Relaxed crystal structures

ZrTiN2 (R-3m), relaxed in r2SCAN+rVV10:
{"group": "R-3m", "cell": {"a": 3.123, "c": 15.237}, "sites": [["Zr", "3a", 0, 0, 0], ["Ti", "3b", 0, 0, 0.5], ["N", "6c", 0, 0, 0.2444]]}

CaZrTiN3 (P3m1), relaxed in r2SCAN+rVV10:
{"group": "P3m1", "cell": {"a": 3.181, "c": 8.048}, "sites": [["Ca", "1a", 0, 0, 0], ["Zr", "1b", "1/3", "2/3", 0.3511], ["Ti", "1c", "2/3", "1/3", 0.6718], ["N", "1c", "2/3", "1/3", 0.2017], ["N", "1a", 0, 0, 0.5185], ["N", "1b", "1/3", "2/3", 0.8052]]}

BaLaZrTiN4 (P4mm), relaxed in r2SCAN+rVV10:
{"group": "P4mm", "cell": {"a": 4.009, "c": 7.909}, "sites": [["Ba", "1a", 0, 0, 0.858], ["La", "1b", 0.5, 0.5, 0.1656], ["Zr", "1b", 0.5, 0.5, 0.5969], ["Ti", "1a", 0, 0, 0.4222], ["N", "2c", 0.5, 0, 0.4954], ["N", "1a", 0, 0, 0.189], ["N", "1b", 0.5, 0.5, 0.8584]]}

Ba5Zr2Ti2NbN10 (P4), relaxed in r2SCAN+rVV10:
{"group": "P4", "cell": {"a": 9.096, "c": 8.163}, "sites": [["Ba", "1a", 0, 0, 0.862], ["Ba", "4d", 0.397, 0.8002, 0.859], ["Ba", "1b", 0.5, 0.5, 0.1754], ["Ba", "4d", 0.3059, 0.1004, 0.1781], ["Nb", "1a", 0, 0, 0.4239], ["Ti", "4d", 0.4, 0.7977, 0.4222], ["Nb", "1b", 0.5, 0.5, 0.5828], ["Zr", "4d", 0.3033, 0.0999, 0.588], ["N", "4d", 0.2012, 0.898, 0.4953], ["N", "2c", 0.5, 0, 0.4869], ["N", "4d", 0.4036, 0.3037, 0.4985], ["N", "1a", 0, 0, 0.1981], ["N", "4d", 0.3995, 0.7958, 0.1998], ["N", "1b", 0.5, 0.5, 0.8112], ["N", "4d", 0.3028, 0.0974, 0.833]]}

Ba5Zr2Ti2WN10 (P4), relaxed in r2SCAN+rVV10:
{"group": "P4", "cell": {"a": 9.054, "c": 8.186}, "sites": [["Ba", "1a", 0, 0, 0.862], ["Ba", "4d", 0.3973, 0.8001, 0.855], ["Ba", "1b", 0.5, 0.5, 0.1686], ["Ba", "4d", 0.3064, 0.1003, 0.1744], ["W", "1a", 0, 0, 0.4204], ["Ti", "4d", 0.3992, 0.7985, 0.4198], ["W", "1b", 0.5, 0.5, 0.5811], ["Zr", "4d", 0.3025, 0.0995, 0.5844], ["N", "4d", 0.1985, 0.8985, 0.4851], ["N", "2c", 0.5, 0, 0.481], ["N", "4d", 0.4057, 0.3066, 0.5048], ["N", "1a", 0, 0, 0.2013], ["N", "4d", 0.4006, 0.7939, 0.1981], ["N", "1b", 0.5, 0.5, 0.8017], ["N", "4d", 0.3014, 0.0954, 0.8281]]}

Sr5Zr2Ti2NbN10 (P4), relaxed in r2SCAN+rVV10:
{"group": "P4", "cell": {"a": 8.871, "c": 7.922}, "sites": [["Sr", "1a", 0, 0, 0.85], ["Sr", "4d", 0.3958, 0.8001, 0.8486], ["Sr", "1b", 0.5, 0.5, 0.155], ["Sr", "4d", 0.3078, 0.1006, 0.156], ["Nb", "1a", 0, 0, 0.3981], ["Ti", "4d", 0.3994, 0.7974, 0.3969], ["Nb", "1b", 0.5, 0.5, 0.5734], ["Zr", "4d", 0.3038, 0.099, 0.5751], ["N", "4d", 0.2021, 0.8961, 0.475], ["N", "2c", 0.5, 0, 0.4581], ["N", "4d", 0.4047, 0.3036, 0.4794], ["N", "1a", 0, 0, 0.1636], ["N", "4d", 0.3989, 0.7938, 0.1651], ["N", "1b", 0.5, 0.5, 0.8124], ["N", "4d", 0.303, 0.097, 0.8296]]}

Ba3LaZr2Ti2N8 (P4mm), relaxed in r2SCAN+rVV10:
{"group": "P4mm", "cell": {"a": 5.717, "c": 7.985}, "sites": [["La", "1a", 0, 0, 0.155], ["Ba", "1b", 0.5, 0.5, 0.151], ["Ba", "2c", 0.5, 0, 0.8375], ["Zr", "1a", 0, 0, 0.578], ["Zr", "1b", 0.5, 0.5, 0.5645], ["Ti", "2c", 0.5, 0, 0.4007], ["N", "4d", 0.246, 0.246, 0.4723], ["N", "2c", 0.5, 0, 0.1716], ["N", "1a", 0, 0, 0.8439], ["N", "1b", 0.5, 0.5, 0.8116]]}

Ba2SrLaZr2Ti2N8 (P4mm), relaxed in r2SCAN+rVV10:
{"group": "P4mm", "cell": {"a": 5.681, "c": 7.926}, "sites": [["La", "1a", 0, 0, 0.15], ["Sr", "1b", 0.5, 0.5, 0.1489], ["Ba", "2c", 0.5, 0, 0.8338], ["Zr", "1a", 0, 0, 0.5742], ["Zr", "1b", 0.5, 0.5, 0.5657], ["Ti", "2c", 0.5, 0, 0.3959], ["N", "4d", 0.2471, 0.2471, 0.4682], ["N", "2c", 0.5, 0, 0.1646], ["N", "1a", 0, 0, 0.8402], ["N", "1b", 0.5, 0.5, 0.8175]]}

Ba2SrLaZr2Ti2N8 (P4mm), relaxed in r2SCAN+rVV10:
{"group": "P4mm", "cell": {"a": 5.661, "c": 8.046}, "sites": [["La", "1a", 0, 0, 0.858], ["Sr", "1b", 0.5, 0.5, 0.8539], ["Ba", "2c", 0.5, 0, 0.164], ["Ti", "1a", 0, 0, 0.3954], ["Ti", "1b", 0.5, 0.5, 0.3993], ["Zr", "2c", 0.5, 0, 0.5717], ["N", "4d", 0.2482, 0.2482, 0.4705], ["N", "2c", 0.5, 0, 0.8253], ["N", "1a", 0, 0, 0.1575], ["N", "1b", 0.5, 0.5, 0.1739]]}

Ba3LaZr2Ti2N8 (Cm), relaxed in r2SCAN+rVV10:
{"group": "Cm", "cell": {"a": 8.106, "b": 8.097, "c": 7.986, "beta": 91.27}, "sites": [["Ba", "2a", 0, 0, 0], ["Ba", "4b", 0.2492, 0.2514, 0.6857], ["La", "2a", 0.5145, 0, 0.0045], ["Zr", "2a", 0.4917, 0, 0.4246], ["Zr", "2a", 0.9962, 0, 0.4126], ["Ti", "4b", 0.2421, 0.2529, 0.2494], ["N", "2a", 0.0046, 0, 0.6603], ["N", "2a", 0.2451, 0, 0.3113], ["N", "2a", 0.4974, 0, 0.688], ["N", "2a", 0.7383, 0, 0.3289], ["N", "4b", 0.2275, 0.2715, 0.02], ["N", "4b", 0.4922, 0.2465, 0.3196]]}

Ba3LaZr2Ti2N8 (Cm), relaxed in r2SCAN:
{"group": "Cm", "cell": {"a": 8.133, "b": 8.118, "c": 8.026, "beta": 91.43}, "sites": [["Ba", "2a", 0, 0, 0], ["Ba", "4b", 0.2485, 0.2513, 0.6857], ["La", "2a", 0.5169, 0, 0.0041], ["Zr", "2a", 0.4905, 0, 0.4235], ["Zr", "2a", 0.995, 0, 0.4124], ["Ti", "4b", 0.241, 0.2531, 0.2493], ["N", "2a", 0.0039, 0, 0.6592], ["N", "2a", 0.2434, 0, 0.3114], ["N", "2a", 0.497, 0, 0.6858], ["N", "2a", 0.737, 0, 0.3287], ["N", "4b", 0.2252, 0.2729, 0.0206], ["N", "4b", 0.4908, 0.2467, 0.3193]]}

Ba3LaZr2Ti2N8 (Cm), relaxed in r2SCAN+rVV10:
{"group": "Cm", "cell": {"a": 11.391, "b": 11.391, "c": 8.08, "beta": 89.81}, "sites": [["La", "2a", 0, 0, 0.152], ["Ba", "2a", 0.4982, 0, 0.1533], ["Ba", "4b", 0.2475, 0.2519, 0.1505], ["La", "2a", 0.2466, 0, 0.8464], ["Ba", "2a", 0.7487, 0, 0.8342], ["Ba", "4b", -0.0037, 0.2513, 0.8376], ["Zr", "2a", 0.0012, 0, 0.5761], ["Zr", "2a", 0.4933, 0, 0.5583], ["Zr", "4b", 0.247, 0.245, 0.5616], ["Ti", "2a", 0.245, 0, 0.3828], ["Ti", "2a", 0.7513, 0, 0.4013], ["Ti", "4b", -0.0028, 0.2462, 0.395], ["N", "4b", 0.1217, 0.1214, 0.4609], ["N", "4b", 0.3709, 0.1243, 0.4486], ["N", "4b", 0.6223, 0.1261, 0.4671], ["N", "4b", 0.8745, 0.1241, 0.4864], ["N", "2a", 0.2352, 0, 0.1502], ["N", "2a", 0.7646, 0, 0.1749], ["N", "4b", -0.0035, 0.2329, 0.1707], ["N", "2a", 0.0106, 0, 0.835], ["N", "2a", 0.4794, 0, 0.8084], ["N", "4b", 0.2461, 0.2297, 0.8096]]}

Ba3LaZr2Ti2N8 (C2/m), relaxed in r2SCAN+rVV10:
{"group": "C2/m", "cell": {"a": 11.421, "b": 11.421, "c": 8.036, "beta": 89.63}, "sites": [["La", "4i", 0.8751, 0, 0.1523], ["Ba", "4i", 0.3758, 0, 0.1611], ["Ba", "8j", 0.1257, 0.2515, 0.1581], ["Zr", "4i", 0.878, 0, 0.5974], ["Zr", "4i", 0.3711, 0, 0.5794], ["Ti", "8j", 0.125, 0.2457, 0.5802], ["N", "4h", 0, 0.1269, 0.5], ["N", "4h", 0, 0.3687, 0.5], ["N", "8j", 0.2485, 0.1294, 0.4816], ["N", "4i", 0.8883, 0, 0.8534], ["N", "4i", 0.3554, 0, 0.8292], ["N", "8j", 0.1245, 0.2332, 0.8083]]}

Ba3LaZr2Ti2N8 (Pm), relaxed in r2SCAN+rVV10:
{"group": "Pm", "cell": {"a": 15.795, "b": 4.101, "c": 8.097, "beta": 89.86}, "sites": [["La", "1a", 0, 0, 0.148], ["Ba", "1a", 0.2437, 0, 0.1425], ["Ba", "1a", 0.496, 0, 0.1504], ["Ba", "1a", 0.7501, 0, 0.1552], ["La", "1b", 0.1152, 0.5, 0.8425], ["Ba", "1b", 0.3673, 0.5, 0.8262], ["Ba", "1b", 0.6216, 0.5, 0.8321], ["Ba", "1b", 0.874, 0.5, 0.8393], ["Zr", "1a", 0.0018, 0, 0.5759], ["Zr", "1a", 0.236, 0, 0.5482], ["Zr", "1a", 0.494, 0, 0.5563], ["Zr", "1a", 0.7507, 0, 0.5598], ["Ti", "1b", 0.1155, 0.5, 0.3795], ["Ti", "1b", 0.3673, 0.5, 0.3894], ["Ti", "1b", 0.6231, 0.5, 0.3929], ["Ti", "1b", 0.8799, 0.5, 0.4002], ["N", "1b", 0.0025, 0.5, 0.5146], ["N", "1b", 0.2363, 0.5, 0.4582], ["N", "1b", 0.4945, 0.5, 0.4623], ["N", "1b", 0.7533, 0.5, 0.4652], ["N", "1a", 0.1125, 0, 0.4143], ["N", "1a", 0.3651, 0, 0.4613], ["N", "1a", 0.6237, 0, 0.4625], ["N", "1a", 0.881, 0, 0.4604], ["N", "1b", 0.1066, 0.5, 0.1423], ["N", "1b", 0.3684, 0.5, 0.1655], ["N", "1b", 0.6253, 0.5, 0.1694], ["N", "1b", 0.8893, 0.5, 0.1741], ["N", "1a", 0.0103, 0, 0.8353], ["N", "1a", 0.2248, 0, 0.7967], ["N", "1a", 0.4903, 0, 0.8037], ["N", "1a", 0.7494, 0, 0.8068]]}
